Relaxed structures: Ti4C3Ge

The amount of In in Ti4C3Ge was varied, by putting it in place of one Ge atom in cells of 48 and 32 atoms. In each cell the atoms and the lattice relaxed.

Ti4C3Ge (P63/mmc), relaxed in PBEsol:
{"group": "P6_3/mmc", "cell": {"a": 3.063, "c": 22.602}, "sites": [["C", "2a", 0, 0, 0], ["C", "4f", "1/3", "2/3", 0.6108], ["Ge", "2c", "1/3", "2/3", 0.25], ["Ti", "4e", 0, 0, 0.1582], ["Ti", "4f", "1/3", "2/3", 0.0527]]}

Ti4C3Ge (P63/mmc), relaxed in r2SCAN+SOC:
{"group": "P6_3/mmc", "cell": {"a": 3.088, "c": 22.742}, "sites": [["C", "2a", 0, 0, 0], ["C", "4f", "1/3", "2/3", 0.6114], ["Ge", "2c", "1/3", "2/3", 0.25], ["Ti", "4e", 0, 0, 0.1584], ["Ti", "4f", "1/3", "2/3", 0.0527]]}

Ti4C3Ge (P63/mmc), relaxed in HSE06:
{"group": "P6_3/mmc", "cell": {"a": 3.07, "c": 22.671}, "sites": [["C", "2a", 0, 0, 0], ["C", "4f", "1/3", "2/3", 0.6111], ["Ge", "2c", "1/3", "2/3", 0.25], ["Ti", "4e", 0, 0, 0.1579], ["Ti", "4f", "1/3", "2/3", 0.0525]]}

In substituting for Ge in Ti4C3Ge (P63/mmc), 16.7% In, relaxed in r2SCAN:
{"group": "P-62m", "cell": {"a": 5.356, "c": 22.959}, "sites": [["C", "2e", 0, 0, 0.3628], ["C", "4h", "1/3", "2/3", 0.3628], ["C", "6i", 0, 0.3328, 0.142], ["C", "6i", 0, 0.6667, 0.2525], ["Ge", "2c", "1/3", "2/3", 0], ["Ge", "3g", 0, 0.3335, 0.5], ["In", "1a", 0, 0, 0], ["Ti", "2e", 0, 0, 0.2003], ["Ti", "4h", "1/3", "2/3", 0.2006], ["Ti", "6i", 0, 0.3333, 0.3047], ["Ti", "6i", 0, 0.6628, 0.0961], ["Ti", "6i", 0, 0.6667, 0.4093]]}

In substituting for Ge in Ti4C3Ge (P63/mmc), 16.7% In, relaxed in PBEsol:
{"group": "P-62m", "cell": {"a": 5.314, "c": 22.801}, "sites": [["C", "2e", 0, 0, 0.3622], ["C", "4h", "1/3", "2/3", 0.3622], ["C", "6i", 0, 0.3327, 0.1424], ["C", "6i", 0, 0.6667, 0.2524], ["Ge", "2c", "1/3", "2/3", 0], ["Ge", "3g", 0, 0.3335, 0.5], ["In", "1a", 0, 0, 0], ["Ti", "2e", 0, 0, 0.2002], ["Ti", "4h", "1/3", "2/3", 0.2005], ["Ti", "6i", 0, 0.3333, 0.3046], ["Ti", "6i", 0, 0.6627, 0.0962], ["Ti", "6i", 0, 0.6667, 0.409]]}

In substituting for Ge in Ti4C3Ge (P63/mmc), 16.7% In, relaxed in HSE06:
{"group": "P-62m", "cell": {"a": 5.325, "c": 22.878}, "sites": [["C", "2e", 0, 0, 0.3626], ["C", "4h", "1/3", "2/3", 0.3626], ["C", "6i", 0, 0.3329, 0.1422], ["C", "6i", 0, 0.6667, 0.2525], ["Ge", "2c", "1/3", "2/3", 0], ["Ge", "3g", 0, 0.3335, 0.5], ["In", "1a", 0, 0, 0], ["Ti", "2e", 0, 0, 0.2005], ["Ti", "4h", "1/3", "2/3", 0.2007], ["Ti", "6i", 0, 0.3333, 0.3046], ["Ti", "6i", 0, 0.663, 0.0964], ["Ti", "6i", 0, 0.6666, 0.4089]]}

In substituting for Ge in Ti4C3Ge (P63/mmc), 25% In, relaxed in r2SCAN:
{"group": "P-6m2", "cell": {"a": 3.094, "c": 46.108}, "sites": [["C", "2g", 0, 0, 0.1853], ["C", "2g", 0, 0, 0.3219], ["C", "2h", "1/3", "2/3", 0.0752], ["C", "2h", "1/3", "2/3", 0.4317], ["C", "2i", "2/3", "1/3", 0.1304], ["C", "2i", "2/3", "1/3", 0.3768], ["Ge", "1b", 0, 0, 0.5], ["Ge", "2h", "1/3", "2/3", 0.2537], ["In", "1a", 0, 0, 0], ["Ti", "2g", 0, 0, 0.1047], ["Ti", "2g", 0, 0, 0.4028], ["Ti", "2h", "1/3", "2/3", 0.1564], ["Ti", "2h", "1/3", "2/3", 0.3508], ["Ti", "2i", "2/3", "1/3", 0.0529], ["Ti", "2i", "2/3", "1/3", 0.2084], ["Ti", "2i", "2/3", "1/3", 0.2988], ["Ti", "2i", "2/3", "1/3", 0.4548]]}

In substituting for Ge in Ti4C3Ge (P63/mmc), 25% In, relaxed in PBEsol:
{"group": "P-6m2", "cell": {"a": 3.07, "c": 45.783}, "sites": [["C", "2g", 0, 0, 0.1849], ["C", "2g", 0, 0, 0.3221], ["C", "2h", "1/3", "2/3", 0.0753], ["C", "2h", "1/3", "2/3", 0.4314], ["C", "2i", "2/3", "1/3", 0.1302], ["C", "2i", "2/3", "1/3", 0.3767], ["Ge", "1b", 0, 0, 0.5], ["Ge", "2h", "1/3", "2/3", 0.2535], ["In", "1a", 0, 0, 0], ["Ti", "2g", 0, 0, 0.1044], ["Ti", "2g", 0, 0, 0.4027], ["Ti", "2h", "1/3", "2/3", 0.1562], ["Ti", "2h", "1/3", "2/3", 0.3507], ["Ti", "2i", "2/3", "1/3", 0.0527], ["Ti", "2i", "2/3", "1/3", 0.2081], ["Ti", "2i", "2/3", "1/3", 0.2988], ["Ti", "2i", "2/3", "1/3", 0.4547]]}

In substituting for Ge in Ti4C3Ge (P63/mmc), 25% In, relaxed in r2SCAN+SOC:
{"group": "P-6m2", "cell": {"a": 3.094, "c": 46.103}, "sites": [["C", "2g", 0, 0, 0.1853], ["C", "2g", 0, 0, 0.3219], ["C", "2h", "1/3", "2/3", 0.0752], ["C", "2h", "1/3", "2/3", 0.4317], ["C", "2i", "2/3", "1/3", 0.1304], ["C", "2i", "2/3", "1/3", 0.3768], ["Ge", "1b", 0, 0, 0.5], ["Ge", "2h", "1/3", "2/3", 0.2536], ["In", "1a", 0, 0, 0], ["Ti", "2g", 0, 0, 0.1046], ["Ti", "2g", 0, 0, 0.4028], ["Ti", "2h", "1/3", "2/3", 0.1564], ["Ti", "2h", "1/3", "2/3", 0.3508], ["Ti", "2i", "2/3", "1/3", 0.0528], ["Ti", "2i", "2/3", "1/3", 0.2084], ["Ti", "2i", "2/3", "1/3", 0.2987], ["Ti", "2i", "2/3", "1/3", 0.4548]]}

In substituting for Ge in Ti4C3Ge (P63/mmc), 25% In, relaxed in HSE06:
{"group": "P-6m2", "cell": {"a": 3.076, "c": 45.958}, "sites": [["C", "2g", 0, 0, 0.1852], ["C", "2g", 0, 0, 0.322], ["C", "2h", "1/3", "2/3", 0.0753], ["C", "2h", "1/3", "2/3", 0.4315], ["C", "2i", "2/3", "1/3", 0.1304], ["C", "2i", "2/3", "1/3", 0.3768], ["Ge", "1b", 0, 0, 0.5], ["Ge", "2h", "1/3", "2/3", 0.2537], ["In", "1a", 0, 0, 0], ["Ti", "2g", 0, 0, 0.1048], ["Ti", "2g", 0, 0, 0.4027], ["Ti", "2h", "1/3", "2/3", 0.1564], ["Ti", "2h", "1/3", "2/3", 0.3509], ["Ti", "2i", "2/3", "1/3", 0.0531], ["Ti", "2i", "2/3", "1/3", 0.2082], ["Ti", "2i", "2/3", "1/3", 0.299], ["Ti", "2i", "2/3", "1/3", 0.4546]]}
